Relaxed structures: Fm-3m Au(110) on R-3 ZnPdF6(12-32)

5 cells of Au(110) on 1 of ZnPdF6(12-32), with [1-11] along [2-201]; the film is strained by +1.9% and −1.3% in the plane and −0.3% along its normal. The learned potential PET-MAD placed the film on the substrate, for up to three pairs of terminations. DFT then relaxed up to 6 Å on each side of the interface, with the rest of the substrate held and the rest of the film rigid, and the same atoms of each slab alone.

The interface (40 Au, 72 F, 12 Pd and 12 Zn atoms), relaxed in r2SCAN+rVV10:
136
Lattice="7.2283 0 0 2.5923 8.3181 0 0 0 44.8" pbc="T T F"
F 2.709 4.639 7.039
F 2.356 7.28 6.97
F 7.507 5.689 7.669
Pd 2.137 5.933 8.231
F 6.149 8.084 8.399
F 3.198 2.372 8.614
Zn 5.901 6.197 8.62
F 3.997 6.15 8.805
F 1.118 0.745 9.088
F 8.702 7.311 9.489
F 1.877 4.564 9.612
Pd 2.911 0.956 9.783
Zn 6.593 0.812 9.962
F 6.836 2.773 10.114
F 6.596 5.484 10.244
F 4.706 1.132 10.455
F 4.452 3.932 10.659
F 5.262 7.721 10.998
F 2.248 2.135 11.13
Pd 6.204 4.038 11.443
Zn 2.581 4.089 11.393
F 2.956 6.026 11.717
F 7.277 0.411 11.75
F 7.965 4.205 12.191
F 7.722 7.116 12.215
F 5.844 2.607 12.659
F 5.543 5.34 12.689
Zn 5.85 7.316 12.913
Pd 9.483 7.301 12.972
F 3.275 3.635 13.246
F 3.624 0.929 13.272
F 4.014 7.511 13.696
F 1.171 2.014 13.772
F 6.197 0.278 14.196
F 1.91 5.89 14.222
Pd 2.933 2.227 14.509
Zn 6.547 2.227 14.509
F 6.897 4.175 14.822
F 6.548 6.882 14.797
F 4.695 2.44 15.246
F 4.444 5.26 15.323
F 2.242 3.525 15.747
F 2.591 0.818 15.772
Zn 2.592 5.473 16.06
Pd 6.206 5.473 16.06
F 7.229 1.81 16.348
F 2.943 7.422 16.373
F 7.969 5.686 16.797
F 5.125 0.189 16.873
F 5.865 4.065 17.323
F 5.515 6.771 17.297
Zn 3.273 0.402 17.61
Pd 6.888 0.402 17.61
F 3.624 2.351 17.923
F 3.275 5.057 17.898
F 1.422 0.615 18.348
F 1.171 3.436 18.424
F 6.197 1.7 18.848
F 9.138 7.312 18.873
Pd 2.933 3.649 19.161
Zn 6.547 3.649 19.161
F 6.548 8.304 19.449
F 6.897 5.598 19.474
F 4.695 3.862 19.898
F 4.444 6.683 19.974
F 2.591 2.241 20.424
F 2.242 4.947 20.399
Zn 2.61 6.864 20.74
Pd 6.194 6.893 20.679
F 0.246 0.49 21.041
F 7.287 3.255 20.98
F 7.971 7.089 21.397
F 5.098 1.757 21.503
F 5.788 5.395 21.824
F 5.421 8.27 21.79
Zn 3.276 1.837 22.289
Pd 6.852 1.81 22.285
F 3.32 6.512 22.655
F 3.456 3.746 22.839
F 1.384 1.653 23.206
F 8.427 4.977 23.436
F 6.554 7.01 23.514
F 6.345 0.412 23.635
F 6.289 3.149 23.587
Zn 6.494 5.083 23.655
F 3.942 1.437 24.105
Pd 3.009 5.165 24.07
Zn 0.777 0.217 24.704
F 4.839 5.234 24.728
Pd 7.101 8.085 24.993
F 2.635 6.687 25.227
F 2.646 3.985 25.578
F 4.875 7.993 25.732
F 7.347 6.263 25.796
F 7.536 1.635 25.907
F 4.957 0.806 26.595
Au 4.823 2.814 27.843
Au 2.44 4.403 27.809
Au 4.949 7.726 27.943
Au 7.241 1.097 27.971
Au 7.313 6.066 27.98
Au 4.854 5.211 29.139
Au 2.439 1.936 29.185
Au 7.253 3.581 29.19
Au 2.511 6.886 29.164
Au 4.78 0.261 29.272
Au 2.438 4.413 30.642
Au 7.195 1.074 30.693
Au 4.822 2.754 30.69
Au 7.29 6.056 30.711
Au 4.922 7.716 30.676
Au 4.748 0.25 32.115
Au 2.38 1.914 32.078
Au 7.241 3.572 32.094
Au 4.854 5.234 32.08
Au 2.496 6.891 32.085
Au 7.179 1.075 33.561
Au 4.806 2.739 33.561
Au 2.433 4.403 33.561
Au 7.289 6.066 33.561
Au 4.916 7.73 33.561
Au 4.753 0.24 34.966
Au 2.381 1.903 34.966
Au 7.236 3.567 34.966
Au 4.863 5.231 34.966
Au 2.49 6.894 34.966
Au 7.181 1.07 36.549
Au 4.808 2.733 36.549
Au 2.435 4.397 36.549
Au 7.291 6.06 36.549
Au 4.918 7.724 36.549
Au 4.756 0.237 37.797
Au 2.383 1.901 37.797
Au 7.238 3.565 37.797
Au 4.865 5.228 37.797
Au 2.492 6.892 37.797

The slab of R-3 ZnPdF6(12-32) alone (72 F, 12 Pd and 12 Zn atoms), relaxed in r2SCAN+rVV10:
96
Lattice="7.2283 0 0 2.5923 8.3181 0 0 0 33.6" pbc="T T F"
F 2.356 7.28 6.931
F 2.709 4.639 7
F 7.507 5.689 7.629
Pd 2.137 5.933 8.192
F 6.149 8.084 8.359
F 3.198 2.372 8.575
Zn 5.901 6.197 8.581
F 3.997 6.15 8.765
F 1.118 0.745 9.048
F 8.702 7.311 9.45
F 1.877 4.564 9.573
Pd 2.911 0.956 9.743
Zn 6.593 0.812 9.922
F 6.836 2.773 10.075
F 6.596 5.484 10.204
F 4.706 1.132 10.415
F 4.452 3.932 10.62
F 5.262 7.721 10.959
F 2.248 2.135 11.091
Pd 6.204 4.038 11.404
Zn 2.581 4.089 11.354
F 7.277 0.411 11.711
F 2.956 6.026 11.678
F 7.965 4.205 12.152
F 7.722 7.116 12.176
F 5.844 2.607 12.62
F 5.543 5.34 12.65
Zn 5.85 7.316 12.874
Pd 9.483 7.301 12.932
F 3.624 0.929 13.232
F 3.275 3.635 13.207
F 1.171 2.014 13.733
F 4.014 7.511 13.657
F 6.197 0.278 14.157
F 1.91 5.89 14.182
Pd 2.933 2.227 14.47
Zn 6.547 2.227 14.47
F 6.897 4.175 14.783
F 6.548 6.882 14.758
F 4.695 2.44 15.207
F 4.444 5.26 15.283
F 2.591 0.818 15.733
F 2.242 3.525 15.708
Zn 2.592 5.473 16.021
Pd 6.206 5.473 16.021
F 7.229 1.81 16.308
F 2.943 7.422 16.334
F 5.125 0.189 16.834
F 7.969 5.686 16.758
F 5.865 4.065 17.283
F 5.515 6.771 17.258
Zn 3.273 0.402 17.571
Pd 6.888 0.402 17.571
F 3.624 2.351 17.884
F 3.275 5.057 17.859
F 1.422 0.615 18.308
F 1.171 3.436 18.385
F 6.197 1.7 18.809
F 9.138 7.312 18.834
Pd 2.933 3.649 19.122
Zn 6.547 3.649 19.122
F 6.897 5.598 19.435
F 6.548 8.304 19.41
F 4.695 3.862 19.859
F 4.444 6.683 19.935
F 2.591 2.241 20.384
F 2.242 4.947 20.359
Zn 2.605 6.877 20.717
Pd 6.201 6.894 20.654
F 0.32 0.535 20.947
F 7.257 3.257 20.965
F 5.136 1.667 21.443
F 7.958 7.079 21.406
F 5.814 5.464 21.868
F 5.505 8.171 21.9
Pd 6.894 1.837 22.188
Zn 3.291 1.79 22.252
F 3.616 3.751 22.479
F 3.196 6.478 22.61
F 1.415 1.954 22.958
F 8.391 4.736 23.16
F 6.503 0.408 23.403
F 6.259 3.116 23.488
Zn 6.512 5.079 23.658
Pd 2.958 4.93 23.824
F 3.996 1.323 24.013
F 6.978 6.882 24.144
F 4.746 5.154 24.517
F 4.447 8.074 24.834
F 2.684 3.507 24.983
Zn 2.552 7.998 25.034
F 2.31 6.109 25.212
Pd 6.313 8.272 25.397
F 5.577 0.189 25.969
F 3.153 1.258 26.584
F 6.08 6.931 26.666

The strained slab of Fm-3m Au(110) alone (40 Au atoms), relaxed in r2SCAN+rVV10:
40
Lattice="7.2283 0 0 2.5923 8.3181 0 0 0 23.04" pbc="T T F"
Au 7.183 1.127 6.529
Au 4.809 2.789 6.529
Au 2.436 4.453 6.53
Au 7.293 6.118 6.529
Au 4.921 7.783 6.529
Au 4.755 0.295 7.809
Au 2.381 1.96 7.81
Au 7.235 3.623 7.808
Au 4.863 5.287 7.804
Au 2.492 6.95 7.807
Au 7.179 1.129 9.367
Au 4.805 2.794 9.368
Au 2.433 4.458 9.368
Au 7.288 6.12 9.368
Au 4.916 7.783 9.368
Au 4.75 0.298 10.746
Au 2.377 1.962 10.747
Au 7.232 3.625 10.746
Au 4.86 5.289 10.746
Au 2.487 6.953 10.746
Au 7.177 1.13 12.262
Au 4.804 2.794 12.262
Au 2.431 4.457 12.262
Au 7.287 6.121 12.262
Au 4.914 7.785 12.262
Au 4.751 0.294 13.667
Au 2.378 1.958 13.667
Au 7.234 3.622 13.667
Au 4.861 5.285 13.667
Au 2.488 6.949 13.667
Au 7.179 1.124 15.251
Au 4.806 2.788 15.251
Au 2.433 4.451 15.251
Au 7.289 6.115 15.251
Au 4.916 7.779 15.251
Au 4.753 0.292 16.498
Au 2.381 1.956 16.498
Au 7.236 3.619 16.498
Au 4.863 5.283 16.498
Au 2.49 6.947 16.498
